Relaxed structures: amorphous Al0.9Y0.1O1.09N0.27 on 4H-SiC

The learned potential PET-MAD made the insulator by melting and quenching. DFT then relaxed each cell, the stacks only partly.

A periodic stack with two interfaces, and hydrogen caps where the channel is cut (Al45C120H24N16O63Si120Y5), relaxed in r2SCAN:
393
Lattice="9.2284 5.328 0 -9.2284 5.328 0 0 0 45.1315" pbc="T T T"
Si 1.596 2.638 0.021
Si -6.122 5.339 0.025
Si -3.057 5.34 0.016
Si 6.149 5.375 0.037
Si -1.485 2.672 0.091
C 3.109 7.103 0.52
C -1.525 9.755 0.512
C 0.042 1.76 0.614
C -7.669 4.439 0.59
C -4.599 4.436 0.634
C 1.582 4.415 0.636
C 4.638 4.45 0.63
C -6.096 7.111 0.623
C -3.052 7.111 0.63
C 0.016 7.066 0.609
C -3.042 1.798 0.653
C -1.518 4.438 0.657
Si -3.075 1.782 2.533
Si 0.011 1.769 2.517
Si -4.614 4.436 2.517
Si -1.535 4.445 2.527
Si 1.547 4.437 2.519
Si 4.616 4.439 2.518
Si -6.139 7.106 2.514
Si -3.071 7.106 2.508
Si -0.001 7.095 2.49
Si 3.081 7.105 2.473
Si -1.534 9.76 2.477
Si 1.54 9.765 2.491
C -1.538 0.888 3.142
C 1.538 0.888 3.142
C -6.152 3.552 3.142
C -3.076 3.552 3.142
C 0 3.552 3.142
C 3.076 3.552 3.142
C 6.152 3.552 3.142
C -4.614 6.216 3.142
C -1.538 6.216 3.142
C 1.538 6.216 3.142
C 4.614 6.216 3.142
C 0 8.88 3.142
Si -1.538 0.888 5.036
Si 1.538 0.888 5.036
Si -6.152 3.552 5.036
Si -3.076 3.552 5.036
Si 0 3.552 5.036
Si 3.076 3.552 5.036
Si 6.152 3.552 5.036
Si -4.614 6.216 5.036
Si -1.538 6.216 5.036
Si 1.538 6.216 5.036
Si 4.614 6.216 5.036
Si 0 8.88 5.036
C -3.076 1.776 5.666
C 0 1.776 5.666
C 3.076 1.776 5.666
C -7.69 4.44 5.666
C -4.614 4.44 5.666
C -1.538 4.44 5.666
C 1.538 4.44 5.666
C 4.614 4.44 5.666
C 7.69 4.44 5.666
C -3.076 7.104 5.666
C 0 7.104 5.666
C 3.076 7.104 5.666
Si -3.076 1.776 7.554
Si 0 1.776 7.554
Si 3.076 1.776 7.554
Si -7.69 4.44 7.554
Si -4.614 4.44 7.554
Si -1.538 4.44 7.554
Si 1.538 4.44 7.554
Si 4.614 4.44 7.554
Si 7.69 4.44 7.554
Si -3.076 7.104 7.554
Si 0 7.104 7.554
Si 3.076 7.104 7.554
C 0 0 8.178
C -4.614 2.664 8.178
C -1.538 2.664 8.178
C 1.538 2.664 8.178
C 4.614 2.664 8.178
C -6.152 5.328 8.178
C -3.076 5.328 8.178
C 0 5.328 8.178
C 3.076 5.328 8.178
C 6.152 5.328 8.178
C -1.538 7.992 8.178
C 1.538 7.992 8.178
Si 0 0 10.071
Si -4.614 2.664 10.071
Si -1.538 2.664 10.071
Si 1.538 2.664 10.071
Si 4.614 2.664 10.071
Si -6.152 5.328 10.071
Si -3.076 5.328 10.071
Si 0 5.328 10.071
Si 3.076 5.328 10.071
Si 6.152 5.328 10.071
Si -1.538 7.992 10.071
Si 1.538 7.992 10.071
C -3.076 1.776 10.702
C 0 1.776 10.702
C 3.076 1.776 10.702
C -7.69 4.44 10.702
C -4.614 4.44 10.702
C -1.538 4.44 10.702
C 1.538 4.44 10.702
C 4.614 4.44 10.702
C 7.69 4.44 10.702
C -3.076 7.104 10.702
C 0 7.104 10.702
C 3.076 7.104 10.702
H -3.076 1.776 11.772
H 0 1.776 11.772
H 3.076 1.776 11.772
H -7.69 4.44 11.772
H -4.614 4.44 11.772
H -1.538 4.44 11.772
H 1.538 4.44 11.772
H 4.614 4.44 11.772
H 7.69 4.44 11.772
H -3.076 7.104 11.772
H 0 7.104 11.772
H 3.076 7.104 11.772
H -3.076 1.776 15.632
H 0 1.776 15.632
H 3.076 1.776 15.632
H -7.69 4.44 15.632
H -4.614 4.44 15.632
H -1.538 4.44 15.632
H 1.538 4.44 15.632
H 4.614 4.44 15.632
H 7.69 4.44 15.632
H -3.076 7.104 15.632
H 0 7.104 15.632
H 3.076 7.104 15.632
C -3.076 1.776 16.702
C 0 1.776 16.702
C 3.076 1.776 16.702
C -7.69 4.44 16.702
C -4.614 4.44 16.702
C -1.538 4.44 16.702
C 1.538 4.44 16.702
C 4.614 4.44 16.702
C 7.69 4.44 16.702
C -3.076 7.104 16.702
C 0 7.104 16.702
C 3.076 7.104 16.702
Si 0 0 17.333
Si -4.614 2.664 17.333
Si -1.538 2.664 17.333
Si 1.538 2.664 17.333
Si 4.614 2.664 17.333
Si -6.152 5.328 17.333
Si -3.076 5.328 17.333
Si 0 5.328 17.333
Si 3.076 5.328 17.333
Si 6.152 5.328 17.333
Si -1.538 7.992 17.333
Si 1.538 7.992 17.333
C 0 0 19.227
C -4.614 2.664 19.227
C -1.538 2.664 19.227
C 1.538 2.664 19.227
C 4.614 2.664 19.227
C -6.152 5.328 19.227
C -3.076 5.328 19.227
C 0 5.328 19.227
C 3.076 5.328 19.227
C 6.152 5.328 19.227
C -1.538 7.992 19.227
C 1.538 7.992 19.227
Si -3.076 1.776 19.85
Si 0 1.776 19.85
Si 3.076 1.776 19.85
Si -7.69 4.44 19.85
Si -4.614 4.44 19.85
Si -1.538 4.44 19.85
Si 1.538 4.44 19.85
Si 4.614 4.44 19.85
Si 7.69 4.44 19.85
Si -3.076 7.104 19.85
Si 0 7.104 19.85
Si 3.076 7.104 19.85
C -3.076 1.776 21.738
C 0 1.776 21.738
C 3.076 1.776 21.738
C -7.69 4.44 21.738
C -4.614 4.44 21.738
C -1.538 4.44 21.738
C 1.538 4.44 21.738
C 4.614 4.44 21.738
C 7.69 4.44 21.738
C -3.076 7.104 21.738
C 0 7.104 21.738
C 3.076 7.104 21.738
Si -1.538 0.888 22.368
Si 1.538 0.888 22.368
Si -6.152 3.552 22.368
Si -3.076 3.552 22.368
Si 0 3.552 22.368
Si 3.076 3.552 22.368
Si 6.152 3.552 22.368
Si -4.614 6.216 22.368
Si -1.538 6.216 22.368
Si 1.538 6.216 22.368
Si 4.614 6.216 22.368
Si 0 8.88 22.368
C -1.538 0.888 24.262
C 1.538 0.888 24.262
C -6.152 3.552 24.262
C -3.076 3.552 24.262
C 0 3.552 24.262
C 3.076 3.552 24.262
C 6.152 3.552 24.262
C -4.614 6.216 24.262
C -1.538 6.216 24.262
C 1.538 6.216 24.262
C 4.614 6.216 24.262
C 0 8.88 24.262
Si -0.004 1.771 24.91
Si -7.698 4.448 24.9
Si -4.618 4.439 24.936
Si -1.55 4.441 24.885
Si 1.533 4.432 24.88
Si 4.6 4.448 24.903
Si 7.69 4.439 24.888
Si -6.154 7.099 24.915
Si -3.078 7.104 24.898
Si -0.001 7.104 24.868
Si 3.078 7.102 24.889
Si 6.144 7.105 24.907
C -1.586 4.452 26.749
C -0.027 1.771 26.813
C 3.063 1.772 26.824
C 1.5 4.422 26.763
C 7.667 4.429 26.77
C 4.553 4.47 26.806
C -3.091 7.115 26.791
C -0.003 7.101 26.752
C 3.055 7.107 26.789
C 6.12 7.1 26.796
C 1.501 9.786 26.8
C -4.643 4.439 26.875
Si -0.049 5.307 27.343
Si -1.537 7.979 27.35
Si 1.526 8.006 27.322
Si -1.583 2.69 27.408
Si 1.511 2.653 27.413
Si 4.601 2.69 27.425
Si 2.986 5.343 27.399
Si 6.122 5.321 27.406
Si -6.192 5.335 27.499
Si -3.094 5.345 27.463
Si 9.165 5.332 27.479
Si 4.597 7.97 27.488
O -1.616 2.767 29.002
O 4.617 2.773 29.021
O 6.231 5.156 29.01
O -0.073 5.372 28.96
O 1.59 8.084 29.03
O 1.49 2.724 29.073
O -6.416 5.275 29.137
O 2.629 5.428 29.092
O -3.008 5.47 29.081
O 4.462 7.82 29.109
O -1.376 7.97 29.058
N -0.129 10.546 29.253
Al -1.703 9.654 29.847
Al 1.431 9.741 29.8
Al -0.796 6.509 30.025
Al 2.069 3.991 30.134
Al 2.287 6.883 30.157
Y -0.461 2.085 30.569
Al 4.989 3.172 30.655
Al -4.21 2.547 30.789
Al -3.4 5.556 30.778
O 3.559 4.091 31.125
O 0.77 6.633 31.116
O -2.733 1.806 31.355
O 0.892 3.821 31.416
N 6.602 3.861 31.391
O -4.38 4.217 31.361
O -4.484 6.878 31.373
O 3.573 6.858 31.372
N -1.832 6.191 31.507
O 1.68 9.378 31.511
O 8.546 5.72 32.048
Y -6.049 5.621 32.233
Al 3.7 5.368 32.366
Al 6.778 5.703 32.375
Al -0.302 6.069 32.549
Al -2.284 7.763 32.576
O 1.396 1.851 33.024
Al 1.028 8.631 33.083
O 5.23 5.397 33.171
Al 1.294 3.632 33.263
N -0.528 7.713 33.446
Al 0.021 0.841 33.608
O -0.183 4.664 33.601
O 2.69 4.7 33.618
O 2.479 8.085 33.991
O -8.202 4.791 34.091
O -1.654 1.152 34.245
N -3.207 7.66 34.215
O -5.43 5.479 34.279
Y 4.943 4.373 35.056
Al -6.703 4.528 35.117
Al -4.467 6.695 35.142
Al -1.539 7.671 35.115
O 0.76 3.12 35.309
Al -0.619 4.328 35.31
Al 2.981 7.226 35.462
Al -2.569 1.854 35.663
O 3.65 2.677 35.716
O -2.273 3.639 35.773
N -1.093 6.097 36.028
N 4.861 6.541 35.951
O -1.836 9.152 36.152
Al 2.031 2.306 36.254
O -7.297 5.856 36.339
O 1.907 6.212 36.52
N 2.954 8.748 36.546
O -3.949 6.028 36.723
O -1.283 1.336 37.021
Al -2.373 5.069 37.033
Al 0.298 5.961 37.251
Al 7.939 4.886 37.411
O -0.511 4.237 37.54
Al -7.151 4.581 37.621
Al -0.187 2.556 37.965
O 1.639 2.674 37.992
Y 3.858 7.033 38.001
O 0.284 9.743 38.194
Al -4.506 6.284 38.433
O -6.011 5.367 38.821
O 4.394 2.728 38.89
O 6.768 4.869 38.854
N -2.937 5.285 38.941
N -0.068 6.705 38.941
O 2.725 5.188 39.012
O -3.467 2.262 39.17
Al 2.7 3.408 39.337
N 2.238 8.128 39.426
Al 0.394 8.444 39.438
O -0.591 1.882 39.525
Al 7.022 6.459 39.716
Al 5.664 3.719 39.794
Al 1.652 6.345 39.795
Al -1.69 6.397 39.829
Al -3.35 3.816 40.024
Al -6.357 4.318 40.239
O -2.632 7.783 40.523
O -4.857 3.877 41.008
O 4.873 4.684 40.979
N 2.187 3.024 41.13
O -7.571 5.168 41.242
O -0.038 8.425 41.166
O 1.361 5.877 41.409
O 7.244 6.269 41.431
O -2.362 3.471 41.452
O -1.382 5.95 41.505
Y 0.259 1.612 41.62
O -4.626 6.317 41.562
Al -3.022 7.045 42.339
Al 3.305 1.955 42.372
Al 1.681 4.434 42.421
Al 0.094 6.849 42.395
Al 0.821 9.389 42.393
Al -2.842 1.96 42.594
Al -4.585 4.717 42.581
Al -1.568 4.555 42.658
Al 4.728 4.555 42.675
N 4.777 2.816 43.332
O -4.298 2.854 43.42
N 0.091 5.066 43.404
O 3.126 5.074 43.428
O -9.129 5.373 43.399
N -3.054 5.356 43.436
O -1.556 7.706 43.394
N 1.3 7.979 43.367
O 1.719 2.598 43.486
O -1.477 2.689 43.549
O -5.995 5.443 43.496
O 5.885 5.647 43.524
Si -1.513 7.926 45.044
Si 1.52 7.978 45.023
Si -4.559 2.69 45.089
Si -9.193 5.322 45.066
Si 0.044 5.268 45.119
Si 3.096 5.303 45.121
Si -4.547 8.013 45.084

A periodic stack with two interfaces, and hydrogen caps where the channel is cut (Al45C120H24N16O63Si120Y5), relaxed in r2SCAN:
393
Lattice="9.2284 5.328 0 -9.2284 5.328 0 0 0 44.9492" pbc="T T T"
Si -1.539 2.642 0.01
Si -4.608 2.693 0.006
Si -0.011 5.359 0.01
Si 1.46 8.062 -0.003
Si -3.117 5.327 0.052
Si -6.176 5.354 0.135
Si -1.582 7.981 0.05
C 4.566 4.443 0.55
C 3.044 7.147 0.545
C -3.096 1.788 0.645
C 0.003 1.798 0.634
C 3.079 1.807 0.608
C -1.552 4.447 0.574
C 1.512 4.463 0.623
C 7.678 4.457 0.558
C -3.109 7.106 0.645
C -0.026 7.121 0.646
C -4.63 4.446 0.677
C -7.716 4.468 0.683
Si 0.004 1.779 2.506
Si 3.079 1.79 2.499
Si -4.614 4.438 2.543
Si -1.537 4.439 2.503
Si 1.535 4.441 2.5
Si 4.6 4.435 2.474
Si 7.69 4.446 2.49
Si -3.088 7.105 2.521
Si 0 7.105 2.526
Si 3.07 7.111 2.484
Si 6.149 7.104 2.517
Si 1.53 9.771 2.541
C -1.538 0.888 3.142
C 1.538 0.888 3.142
C -6.152 3.552 3.142
C -3.076 3.552 3.142
C 0 3.552 3.142
C 3.076 3.552 3.142
C 6.152 3.552 3.142
C -4.614 6.216 3.142
C -1.538 6.216 3.142
C 1.538 6.216 3.142
C 4.614 6.216 3.142
C 0 8.88 3.142
Si -1.538 0.888 5.036
Si 1.538 0.888 5.036
Si -6.152 3.552 5.036
Si -3.076 3.552 5.036
Si 0 3.552 5.036
Si 3.076 3.552 5.036
Si 6.152 3.552 5.036
Si -4.614 6.216 5.036
Si -1.538 6.216 5.036
Si 1.538 6.216 5.036
Si 4.614 6.216 5.036
Si 0 8.88 5.036
C -3.076 1.776 5.666
C 0 1.776 5.666
C 3.076 1.776 5.666
C -7.69 4.44 5.666
C -4.614 4.44 5.666
C -1.538 4.44 5.666
C 1.538 4.44 5.666
C 4.614 4.44 5.666
C 7.69 4.44 5.666
C -3.076 7.104 5.666
C 0 7.104 5.666
C 3.076 7.104 5.666
Si -3.076 1.776 7.554
Si 0 1.776 7.554
Si 3.076 1.776 7.554
Si -7.69 4.44 7.554
Si -4.614 4.44 7.554
Si -1.538 4.44 7.554
Si 1.538 4.44 7.554
Si 4.614 4.44 7.554
Si 7.69 4.44 7.554
Si -3.076 7.104 7.554
Si 0 7.104 7.554
Si 3.076 7.104 7.554
C 0 0 8.178
C -4.614 2.664 8.178
C -1.538 2.664 8.178
C 1.538 2.664 8.178
C 4.614 2.664 8.178
C -6.152 5.328 8.178
C -3.076 5.328 8.178
C 0 5.328 8.178
C 3.076 5.328 8.178
C 6.152 5.328 8.178
C -1.538 7.992 8.178
C 1.538 7.992 8.178
Si 0 0 10.071
Si -4.614 2.664 10.071
Si -1.538 2.664 10.071
Si 1.538 2.664 10.071
Si 4.614 2.664 10.071
Si -6.152 5.328 10.071
Si -3.076 5.328 10.071
Si 0 5.328 10.071
Si 3.076 5.328 10.071
Si 6.152 5.328 10.071
Si -1.538 7.992 10.071
Si 1.538 7.992 10.071
C -3.076 1.776 10.702
C 0 1.776 10.702
C 3.076 1.776 10.702
C -7.69 4.44 10.702
C -4.614 4.44 10.702
C -1.538 4.44 10.702
C 1.538 4.44 10.702
C 4.614 4.44 10.702
C 7.69 4.44 10.702
C -3.076 7.104 10.702
C 0 7.104 10.702
C 3.076 7.104 10.702
H -3.076 1.776 11.772
H 0 1.776 11.772
H 3.076 1.776 11.772
H -7.69 4.44 11.772
H -4.614 4.44 11.772
H -1.538 4.44 11.772
H 1.538 4.44 11.772
H 4.614 4.44 11.772
H 7.69 4.44 11.772
H -3.076 7.104 11.772
H 0 7.104 11.772
H 3.076 7.104 11.772
H -3.076 1.776 15.632
H 0 1.776 15.632
H 3.076 1.776 15.632
H -7.69 4.44 15.632
H -4.614 4.44 15.632
H -1.538 4.44 15.632
H 1.538 4.44 15.632
H 4.614 4.44 15.632
H 7.69 4.44 15.632
H -3.076 7.104 15.632
H 0 7.104 15.632
H 3.076 7.104 15.632
C -3.076 1.776 16.702
C 0 1.776 16.702
C 3.076 1.776 16.702
C -7.69 4.44 16.702
C -4.614 4.44 16.702
C -1.538 4.44 16.702
C 1.538 4.44 16.702
C 4.614 4.44 16.702
C 7.69 4.44 16.702
C -3.076 7.104 16.702
C 0 7.104 16.702
C 3.076 7.104 16.702
Si 0 0 17.333
Si -4.614 2.664 17.333
Si -1.538 2.664 17.333
Si 1.538 2.664 17.333
Si 4.614 2.664 17.333
Si -6.152 5.328 17.333
Si -3.076 5.328 17.333
Si 0 5.328 17.333
Si 3.076 5.328 17.333
Si 6.152 5.328 17.333
Si -1.538 7.992 17.333
Si 1.538 7.992 17.333
C 0 0 19.227
C -4.614 2.664 19.227
C -1.538 2.664 19.227
C 1.538 2.664 19.227
C 4.614 2.664 19.227
C -6.152 5.328 19.227
C -3.076 5.328 19.227
C 0 5.328 19.227
C 3.076 5.328 19.227
C 6.152 5.328 19.227
C -1.538 7.992 19.227
C 1.538 7.992 19.227
Si -3.076 1.776 19.85
Si 0 1.776 19.85
Si 3.076 1.776 19.85
Si -7.69 4.44 19.85
Si -4.614 4.44 19.85
Si -1.538 4.44 19.85
Si 1.538 4.44 19.85
Si 4.614 4.44 19.85
Si 7.69 4.44 19.85
Si -3.076 7.104 19.85
Si 0 7.104 19.85
Si 3.076 7.104 19.85
C -3.076 1.776 21.738
C 0 1.776 21.738
C 3.076 1.776 21.738
C -7.69 4.44 21.738
C -4.614 4.44 21.738
C -1.538 4.44 21.738
C 1.538 4.44 21.738
C 4.614 4.44 21.738
C 7.69 4.44 21.738
C -3.076 7.104 21.738
C 0 7.104 21.738
C 3.076 7.104 21.738
Si -1.538 0.888 22.369
Si 1.538 0.888 22.369
Si -6.152 3.552 22.369
Si -3.076 3.552 22.369
Si 0 3.552 22.369
Si 3.076 3.552 22.369
Si 6.152 3.552 22.369
Si -4.614 6.216 22.369
Si -1.538 6.216 22.369
Si 1.538 6.216 22.369
Si 4.614 6.216 22.369
Si 0 8.88 22.369
C -1.538 0.888 24.262
C 1.538 0.888 24.262
C -6.152 3.552 24.262
C -3.076 3.552 24.262
C 0 3.552 24.262
C 3.076 3.552 24.262
C 6.152 3.552 24.262
C -4.614 6.216 24.262
C -1.538 6.216 24.262
C 1.538 6.216 24.262
C 4.614 6.216 24.262
C 0 8.88 24.262
Si -3.064 1.771 24.884
Si 0.011 1.768 24.859
Si -7.686 4.446 24.877
Si -4.602 4.427 24.903
Si 1.533 4.447 24.872
Si 4.621 4.436 24.878
Si -1.531 4.451 24.903
Si -6.14 7.091 24.883
Si -3.082 7.078 24.924
Si -0.014 7.103 24.914
Si 3.064 7.109 24.909
Si -1.533 9.756 24.908
C 0.053 1.749 26.723
C 1.545 4.449 26.737
C -7.67 4.46 26.741
C -3.012 1.75 26.786
C -4.573 4.363 26.796
C -1.492 4.449 26.789
C 4.645 4.431 26.757
C -6.112 7.059 26.764
C -0.042 7.107 26.827
C -1.518 9.731 26.837
C -3.101 7.016 26.854
C 3.041 7.107 26.854
Si -1.429 2.674 27.322
Si 1.592 2.664 27.271
Si -9.183 5.329 27.406
Si -6.102 5.263 27.416
Si 3.088 5.293 27.354
Si 6.182 5.303 27.387
Si 4.658 7.912 27.394
Si -4.612 7.976 27.42
Si 1.444 8.071 27.407
Si -3.046 5.182 27.535
Si 0.043 5.341 27.5
Si -1.617 7.944 27.475
O -1.119 2.769 28.907
O 1.769 2.79 28.891
O 0.124 0.075 29.042
O -5.988 5.08 29.018
O 3.123 5.189 28.998
O 4.757 7.653 29.035
O 1.213 8.303 29.028
O 4.547 2.824 29.062
O 6.194 5.287 29.09
O 0.131 5.453 29.121
O -2.014 7.944 29.134
N -3.031 4.882 29.326
Al 3.1 3.583 29.801
Al 6.632 3.943 30.235
Al 5.745 6.69 30.199
Y 2.664 7.137 30.175
Al -1.838 3.627 30.273
Al -4.838 4.639 30.259
Al -2.765 6.45 30.348
Y 0.527 1.908 30.388
Al 0.569 9.546 30.43
Al 0.168 5.665 30.951
N -2.107 2.022 31.145
O -7.631 5.504 31.224
O -4.363 6.073 31.174
O -5.216 3.264 31.308
O -0.34 3.939 31.32
N -1.169 9.755 31.35
O 4.821 5.808 31.396
N -1.361 6.491 31.434
N 2.705 2.968 31.457
N 1.87 5.782 31.642
O 1.155 8.311 31.567
N -3.456 8.476 31.878
Al -5.059 7.396 32.093
Al 7.751 6.053 32.321
Al -1.641 8.043 32.285
Al 2.421 4.377 32.636
O 0.111 1.61 32.788
Al 5.372 4.732 32.779
Al -7.563 5.969 32.896
Al -0.359 3.361 33.04
Y 3.78 7.146 33.033
Al 0.893 8.349 33.258
O -5.995 6.603 33.528
N 3.878 4.76 33.762
N 6.644 5.767 33.826
O -0.764 8.05 33.812
O -1.78 3.446 33.91
O 1.076 4.01 33.858
O -7.978 4.626 33.969
O 1.984 7.372 34.172
Al -2.752 2.242 34.578
O -4.452 2.758 34.749
Al -5.926 6.668 35.325
Al 1.22 4.633 35.493
Al 4.016 4.422 35.586
Al -1.071 7.664 35.559
Al 7.013 5.237 35.698
O -2.675 7.138 35.8
Al 1.022 9.969 35.78
O -4.845 5.396 35.941
Al 1.842 7.051 35.911
O 3.273 2.913 35.988
O -7.555 6.278 35.984
N 0.169 6.255 36.001
Al -5.181 3.64 36.139
O 2.683 5.5 36.087
O -2.219 1.666 36.187
N -0.735 9.521 36.221
O 5.548 4.525 36.517
N 2.236 8.721 36.553
O -2.103 4.454 36.703
O 0.562 3.629 36.824
Al -3.291 5.85 36.755
Al -0.532 5.072 37.213
Al 1.26 2.053 37.367
Al -2.652 2.907 37.401
O -4.347 3.082 37.539
O 0.154 0.869 38.167
Al -0.738 9.839 38.162
Al 5.852 3.948 38.327
O -1.808 8.348 38.529
Al 2.287 8.632 38.46
N -3.324 6.04 38.557
O 6.886 5.393 38.66
O 2.249 1.982 38.839
O -1.905 2.825 39.012
O -6.152 4.824 38.98
N -0.405 5.513 38.988
O 2.485 7.016 39.033
O 0.736 9.324 39.035
Al -7.763 5.694 39.385
Al -1.868 6.78 39.367
O 4.676 3.55 39.496
Al -4.648 5.467 39.512
Al -0.764 3.905 39.822
Al 1.239 6.043 39.769
Al 6.891 6.626 39.876
Y 3.046 2.896 40.643
O 2.303 4.966 40.799
O 5.498 6.987 40.932
N 0.259 3.385 41.093
O -7.809 5.944 41.142
O 0.875 7.049 41.129
O -4.481 5.875 41.224
O -1.849 6.839 41.156
O -1.306 1.042 41.254
O -6.17 3.747 41.504
Y 3.319 6.92 41.572
Al 0.2 1.793 42.114
Al 1.241 4.415 42.353
Al -7.558 4.598 42.387
Al 6.566 6.788 42.38
Al -3.187 6.872 42.364
Al -0.318 7.099 42.35
Al -4.841 4.519 42.475
N 1.513 2.775 43.182
O 2.758 5.433 43.249
O -4.426 7.864 43.192
O -1.541 2.466 43.325
O -4.489 2.838 43.284
O -3.322 5.319 43.331
O -8.954 5.477 43.298
O 0.039 5.522 43.272
O 6.01 5.462 43.317
O 1.149 8.276 43.308
O -6.182 5.22 43.444
O -1.665 7.719 43.362
Si 4.611 2.662 44.836
Si 0.019 0.048 44.936
Si 1.541 2.691 44.861
Si 6.101 5.344 44.924
Si 3.008 5.356 44.876
